Relaxed crystal structures

Na2CeCu2Te4 (C2/m), relaxed in r2SCAN+rVV10:
{"group": "C2/m", "cell": {"a": 15.596, "b": 4.198, "c": 8.164, "beta": 113.36}, "sites": [["Na", "4i", 0.1268, 0, 0.5593], ["Ce", "2a", 0, 0, 0], ["Cu", "4i", 0.3087, 0, 0.9995], ["Te", "4i", 0.2151, 0, 0.2102], ["Te", "4i", 0.48, 0, 0.2561]]}

Na2LaCu2Te4 (C2/m), no spin, relaxed in r2SCAN+rVV10:
{"group": "C2/m", "cell": {"a": 15.985, "b": 4.201, "c": 8.413, "beta": 115.01}, "sites": [["Na", "4i", 0.1203, 0, 0.5631], ["La", "2a", 0, 0, 0], ["Cu", "4i", 0.3097, 0, 1.003], ["Te", "4i", 0.2211, 0, 0.2053], ["Te", "4i", 0.4807, 0, 0.2606]]}

CsCeZnTe3 (Cmcm), relaxed in r2SCAN+rVV10:
{"group": "Cmcm", "cell": {"a": 4.512, "b": 16.627, "c": 12.023}, "sites": [["Cs", "4c", 0, 0.258, 0.25], ["Ce", "4a", 0, 0, 0], ["Zn", "4c", 0, 0.5411, 0.25], ["Te", "4c", 0, 0.9427, 0.25], ["Te", "8f", 0, 0.3732, 0.5651]]}

CsCeCdTe3 (Cmcm), relaxed in r2SCAN+rVV10:
{"group": "Cmcm", "cell": {"a": 4.631, "b": 16.624, "c": 12.094}, "sites": [["Cs", "4c", 0, 0.2532, 0.25], ["Ce", "4a", 0, 0, 0], ["Cd", "4c", 0, 0.5397, 0.25], ["Te", "4c", 0, 0.9352, 0.25], ["Te", "8f", 0, 0.3716, 0.5528]]}

Na2LaCu2Te4 (C2/m), relaxed in r2SCAN+rVV10:
{"group": "C2/m", "cell": {"a": 15.989, "b": 4.201, "c": 8.416, "beta": 115.05}, "sites": [["Na", "4i", 0.1202, 0, 0.5634], ["La", "2a", 0, 0, 0], ["Cu", "4i", 0.3097, 0, 0.003], ["Te", "4i", 0.2211, 0, 0.2052], ["Te", "4i", 0.4808, 0, 0.2607]]}
